Relaxed structures: Fm-3m Ag(111) on F-43m BeS(100)

10 cells of Ag(111) on 6 of BeS(100), with [1-21] along [001]; the film is strained by +1.1% and −2.7% in the plane and +0.8% along its normal. The learned potential PET-MAD placed the film on the substrate, for up to three pairs of terminations. DFT then relaxed up to 6 Å on each side of the interface, with the rest of the substrate held and the rest of the film rigid, and the same atoms of each slab alone.

The interface (Ag50Be48S48), relaxed in r2SCAN+rVV10:
146
Lattice="3.4399 3.4399 0 -10.3196 10.3196 0 0 0 43.2" pbc="T T F"
Be 0 0.002 6.926
Be -3.439 3.442 6.926
Be -6.879 6.881 6.926
S -0.003 1.859 7.09
S 0 5.022 7.092
S -3.442 5.299 7.09
S -3.439 8.462 7.092
S -6.882 8.739 7.09
S -6.879 11.902 7.092
Be 1.719 1.719 8.342
Be -1.721 5.159 8.342
Be 1.721 5.157 8.344
Be -5.161 8.598 8.342
Be -1.719 8.596 8.344
Be -5.159 12.036 8.344
S -1.726 3.438 9.567
S 1.726 3.439 9.568
S -5.165 6.878 9.567
S -1.714 6.878 9.568
S -8.605 10.318 9.567
S -5.154 10.318 9.568
Be 0 0 10.786
Be -3.44 3.44 10.786
Be 0.001 3.44 10.777
Be -6.88 6.88 10.786
Be -3.439 6.88 10.777
Be -6.879 10.32 10.777
S 0 1.72 11.981
S -3.44 5.16 11.981
S 0 5.16 11.981
S -6.88 8.6 11.981
S -3.44 8.6 11.981
S -6.88 12.04 11.981
Be -1.72 1.72 13.197
Be 1.72 1.72 13.197
Be -5.16 5.16 13.197
Be -1.72 5.16 13.197
Be -8.6 8.6 13.197
Be -5.16 8.6 13.197
S -1.72 3.44 14.413
S 1.72 3.44 14.413
S -5.16 6.88 14.413
S -1.72 6.88 14.413
S -8.6 10.32 14.413
S -5.16 10.32 14.413
Be 0 0 15.629
Be -3.44 3.44 15.629
Be 0 3.44 15.629
Be -6.88 6.88 15.629
Be -3.44 6.88 15.629
Be -6.88 10.32 15.629
S 0 1.72 16.845
S -3.44 5.16 16.845
S 0 5.16 16.845
S -6.88 8.6 16.845
S -3.44 8.6 16.845
S -6.88 12.04 16.845
Be -1.72 1.72 18.061
Be 1.72 1.72 18.061
Be -5.16 5.16 18.061
Be -1.72 5.16 18.061
Be -8.6 8.6 18.061
Be -5.16 8.6 18.061
S -1.72 3.44 19.278
S 1.72 3.44 19.278
S -5.16 6.88 19.278
S -1.72 6.88 19.278
S -8.6 10.32 19.278
S -5.16 10.32 19.278
Be 0 0.002 20.488
Be -0.001 3.436 20.487
Be -6.879 6.883 20.486
Be -3.44 6.88 20.486
Be -0.001 6.879 20.487
Be -6.879 10.328 20.485
S 0.001 1.717 21.701
S -3.444 5.161 21.695
S -0.004 5.156 21.69
S -6.877 8.611 21.684
S -3.431 8.599 21.69
S -6.879 12.047 21.701
Be 1.722 1.721 22.918
Be 1.709 5.148 22.904
Be -5.159 5.159 22.918
Be -1.724 5.165 22.903
Be -8.585 8.623 22.904
Be -5.157 8.603 22.889
S -1.811 3.433 24.103
S 1.793 3.445 24.146
S -5.236 6.901 24.117
S -1.654 6.867 24.141
S -5.062 10.329 24.089
S -8.659 10.326 24.156
Be -0.022 3.358 24.882
Be -3.454 6.895 24.933
Be -6.837 10.424 24.891
Ag -0.929 6.187 26.741
Ag -5.744 7.501 26.743
Ag 0.43 1.343 26.814
Ag -1.62 3.411 26.81
Ag -5.073 10.279 26.783
Ag -7.116 12.331 26.843
Ag 1.144 4.087 26.888
Ag -7.826 9.594 26.921
Ag -3.674 5.478 26.954
Ag -3.005 8.222 26.958
Ag -1.102 1.85 29.194
Ag 1.645 2.528 29.221
Ag -3.173 3.885 29.195
Ag -0.434 4.613 29.164
Ag -5.25 5.992 29.241
Ag -2.463 6.653 29.247
Ag -7.292 8.012 29.166
Ag -4.577 8.734 29.201
Ag -9.386 10.11 29.22
Ag -6.608 10.793 29.203
Ag 0.072 3.03 31.572
Ag 2.824 3.718 31.572
Ag -1.992 5.094 31.572
Ag 0.76 5.782 31.572
Ag -4.056 7.158 31.572
Ag -1.304 7.846 31.572
Ag -6.12 9.222 31.572
Ag -3.368 9.91 31.572
Ag -8.184 11.286 31.572
Ag -5.432 11.974 31.572
Ag 0.558 1.454 33.932
Ag -1.506 3.518 33.932
Ag 1.246 4.206 33.932
Ag -3.57 5.582 33.932
Ag -0.818 6.27 33.932
Ag -5.633 7.646 33.932
Ag -2.882 8.334 33.932
Ag -7.697 9.71 33.932
Ag -4.945 10.398 33.932
Ag -7.009 12.462 33.932
Ag -1.024 1.94 36.317
Ag 1.728 2.628 36.317
Ag -3.088 4.004 36.317
Ag -0.336 4.692 36.317
Ag -5.152 6.068 36.317
Ag -2.4 6.756 36.317
Ag -7.216 8.132 36.317
Ag -4.464 8.82 36.317
Ag -9.28 10.196 36.317
Ag -6.528 10.884 36.317

The strained slab of Fm-3m Ag(111) alone (Ag50), relaxed in r2SCAN+rVV10:
50
Lattice="3.4399 3.4399 0 -10.3196 10.3196 0 0 0 23.04" pbc="T T F"
Ag 0.447 1.347 6.793
Ag -1.616 3.411 6.793
Ag 1.136 4.099 6.793
Ag -3.68 5.475 6.793
Ag -0.928 6.163 6.793
Ag -5.744 7.539 6.793
Ag -2.992 8.227 6.793
Ag -7.808 9.603 6.793
Ag -5.057 10.291 6.793
Ag -7.12 12.355 6.793
Ag -1.118 1.845 9.153
Ag 1.634 2.533 9.153
Ag -3.182 3.909 9.153
Ag -0.43 4.597 9.154
Ag -5.246 5.973 9.153
Ag -2.494 6.661 9.153
Ag -7.31 8.037 9.153
Ag -4.558 8.725 9.154
Ag -9.374 10.101 9.153
Ag -6.622 10.789 9.153
Ag 0.063 3.029 11.519
Ag 2.815 3.717 11.519
Ag -2.001 5.093 11.519
Ag 0.751 5.781 11.519
Ag -4.065 7.157 11.519
Ag -1.313 7.845 11.519
Ag -6.129 9.221 11.519
Ag -3.377 9.909 11.519
Ag -8.193 11.285 11.519
Ag -5.441 11.973 11.519
Ag 0.55 1.453 13.879
Ag -1.514 3.517 13.879
Ag 1.238 4.205 13.879
Ag -3.578 5.58 13.879
Ag -0.826 6.269 13.879
Ag -5.642 7.645 13.879
Ag -2.89 8.332 13.879
Ag -7.706 9.708 13.879
Ag -4.954 10.396 13.879
Ag -7.018 12.46 13.879
Ag -1.033 1.939 16.264
Ag 1.719 2.627 16.264
Ag -3.096 4.003 16.264
Ag -0.345 4.691 16.264
Ag -5.16 6.067 16.264
Ag -2.408 6.755 16.264
Ag -7.224 8.131 16.264
Ag -4.472 8.819 16.264
Ag -9.288 10.195 16.264
Ag -6.536 10.883 16.264

The interface (Ag50Be48S48), relaxed in r2SCAN+rVV10:
146
Lattice="3.4399 3.4399 0 -10.3196 10.3196 0 0 0 44.8" pbc="T T F"
S -0.003 5.164 6.674
S -3.443 8.604 6.674
S -6.882 12.043 6.674
Be -1.294 5.158 8.098
Be 1.286 5.158 8.099
Be -4.734 8.598 8.098
Be -2.154 8.598 8.099
Be -8.174 12.038 8.098
Be -5.594 12.038 8.099
S -1.725 3.438 9.192
S 1.72 3.438 9.19
S -5.164 6.878 9.192
S -1.72 6.878 9.19
S -8.604 10.318 9.192
S -5.16 10.318 9.19
Be -0.002 0.022 10.417
Be -0.002 3.416 10.413
Be -3.442 3.462 10.417
Be -6.882 6.902 10.417
Be -3.442 6.855 10.413
Be -6.882 10.295 10.413
S 0 1.721 11.633
S -3.44 5.16 11.633
S 0 5.157 11.61
S -6.879 8.6 11.633
S -3.44 8.597 11.61
S -6.879 12.036 11.61
Be -1.72 1.72 12.83
Be 1.72 1.72 12.83
Be -5.16 5.16 12.83
Be -1.72 5.16 12.83
Be -8.6 8.6 12.83
Be -5.16 8.6 12.83
S -1.72 3.44 14.046
S 1.72 3.44 14.046
S -5.16 6.88 14.046
S -1.72 6.88 14.046
S -8.6 10.32 14.046
S -5.16 10.32 14.046
Be 0 0 15.262
Be -3.44 3.44 15.262
Be 0 3.44 15.262
Be -6.88 6.88 15.262
Be -3.44 6.88 15.262
Be -6.88 10.32 15.262
S 0 1.72 16.479
S -3.44 5.16 16.479
S 0 5.16 16.479
S -6.88 8.6 16.479
S -3.44 8.6 16.479
S -6.88 12.04 16.479
Be -1.72 1.72 17.695
Be 1.72 1.72 17.695
Be -5.16 5.16 17.695
Be -1.72 5.16 17.695
Be -8.6 8.6 17.695
Be -5.16 8.6 17.695
S -1.72 3.44 18.911
S 1.72 3.44 18.911
S -5.16 6.88 18.911
S -1.72 6.88 18.911
S -8.6 10.32 18.911
S -5.16 10.32 18.911
Be 0 0 20.127
Be -3.44 3.44 20.127
Be 0 3.44 20.127
Be -6.88 6.88 20.127
Be -3.44 6.88 20.127
Be -6.88 10.32 20.127
S -0.005 1.723 21.346
S -0.003 5.16 21.341
S -6.876 8.593 21.349
S -3.44 8.598 21.344
S -6.881 12.038 21.327
S -3.441 5.159 21.363
Be -8.588 12.047 22.54
Be -5.175 12.028 22.542
Be -1.706 5.155 22.571
Be 1.705 5.16 22.559
Be -5.149 8.593 22.563
Be -1.737 8.6 22.574
S -8.604 10.318 23.737
S -1.709 3.428 23.807
S 1.723 3.44 23.783
S -5.173 6.884 23.816
S -1.723 6.877 23.801
S -5.172 10.311 23.785
Be 0.019 0.391 24.83
Be -6.911 9.918 24.832
Be 0.018 3.006 24.871
Be -3.435 3.84 24.862
Be -3.445 6.467 24.872
Be -6.907 7.3 24.873
S 0.14 1.669 26.302
S -3.425 5.146 26.322
S -7.061 8.635 26.302
Ag -1.97 5.285 28.614
Ag -1.338 8.066 28.623
Ag -8.173 11.502 28.644
Ag -5.453 12.187 28.622
Ag 0.046 3.26 28.666
Ag 2.811 3.919 28.657
Ag 0.745 5.97 28.673
Ag -4.059 7.389 28.673
Ag -6.099 9.428 28.655
Ag -3.353 10.096 28.667
Ag 0.574 1.676 30.999
Ag -1.501 3.742 30.993
Ag 1.264 4.423 31.004
Ag -3.553 5.797 30.986
Ag -0.818 6.497 30.978
Ag -5.623 7.87 31.007
Ag -2.856 8.554 30.994
Ag -7.685 9.93 30.982
Ag -4.936 10.623 30.989
Ag -6.991 12.688 30.974
Ag -0.987 2.182 33.351
Ag 1.765 2.87 33.351
Ag -3.051 4.246 33.351
Ag -0.299 4.934 33.351
Ag -5.115 6.31 33.351
Ag -2.363 6.998 33.351
Ag -7.179 8.374 33.351
Ag -4.427 9.062 33.351
Ag -9.243 10.438 33.351
Ag -6.491 11.126 33.351
Ag -0.5 0.606 35.712
Ag -2.564 2.67 35.712
Ag 0.188 3.358 35.712
Ag -4.628 4.734 35.712
Ag -1.876 5.422 35.712
Ag -6.692 6.798 35.712
Ag -3.94 7.486 35.712
Ag -8.756 8.862 35.712
Ag -6.004 9.55 35.712
Ag -8.068 11.614 35.712
Ag 0.669 1.78 38.097
Ag -1.395 3.844 38.097
Ag 1.357 4.532 38.097
Ag -3.459 5.908 38.097
Ag -0.707 6.596 38.097
Ag -5.523 7.972 38.097
Ag -2.771 8.66 38.097
Ag -7.587 10.036 38.097
Ag -4.835 10.724 38.097
Ag -6.899 12.788 38.097
